Crystal record: Sc6O4N (C2)

Sc6O4N was modelled from Sc6N5 (C2/m; itself a constructed crystal) by replacing 80% of the N by O in an ordered pattern.

How was it computed?
We optimised the atoms and lattice with plane-wave r2SCAN in our DFT code, keeping the symmetry. For comparison we relaxed it with the hybrid HSE06 (our DFT code) and PBEsol (our DFT code).

Computing times, on virtual CPUs of a shared AMD EPYC server
Method | k-points | One run
r2SCAN (our DFT code) | 7×7×7 | 2.4 min on 1 CPU
PBEsol (our DFT code) | 7×7×7 | 1.7 min on 1 CPU
OFR2 (VASP) | 7×7×7 | not given
HSE06 (our DFT code) | 7×7×7 | 2.1 min on 6 CPUs
One run is the wall time to compute the 11-atom cell from scratch, at fixed geometry with those k-points, plus any analysis of its bands, orbitals and charges, which differs between methods.

HSE06 tends to make a metal's bands too wide and its moments too large, so a GGA is often nearer to measurement. The density of states is a broadened average over interpolated bands, and can be 20% or more from the value at the Fermi level itself.

Where are the atoms?
The crystal is monoclinic (C2). Its primitive cell in POSCAR format:
Sc6O4N
1.0
2.7404 -4.7421 0.0067
2.7404 4.7421 0.0067
-1.8286 0 5.1496
O N Sc
4 1 6
Direct
0.0003 0.9997 0
0.6674 0.3326 0
0.834 0.166 0.5
0.1646 0.8354 0.5
0.3335 0.6665 0
0.2465 0.2521 0.7597
0.7479 0.7535 0.2403
0.0792 0.4195 0.2441
0.9313 0.5852 0.7548
0.5805 0.9208 0.7559
0.4148 0.0687 0.2452

What does the calculation predict?
Property | r2SCAN | HSE06 | PBEsol
Formation energy (eV/atom) | −2.744 | −2.584 | −2.670
Volume per atom (Å³) | 12.18 | 12.09 | 11.91
Bulk modulus (GPa) | 166 | n/a | 167
Density of states within 0.4 eV of E_F (states/eV per atom) | 0.40 | 0.31 | 0.38

It has no band gap in r2SCAN, and the states at the Fermi level are mainly Sc d. It has none in HSE06 either.

What is known of its stability?
At 0 K, PBEsol finds no imaginary vibration at the zone centre. Its r2SCAN energy of mixing from Sc6N5 and Sc6O5 in the C2/m structure is −43 meV/atom.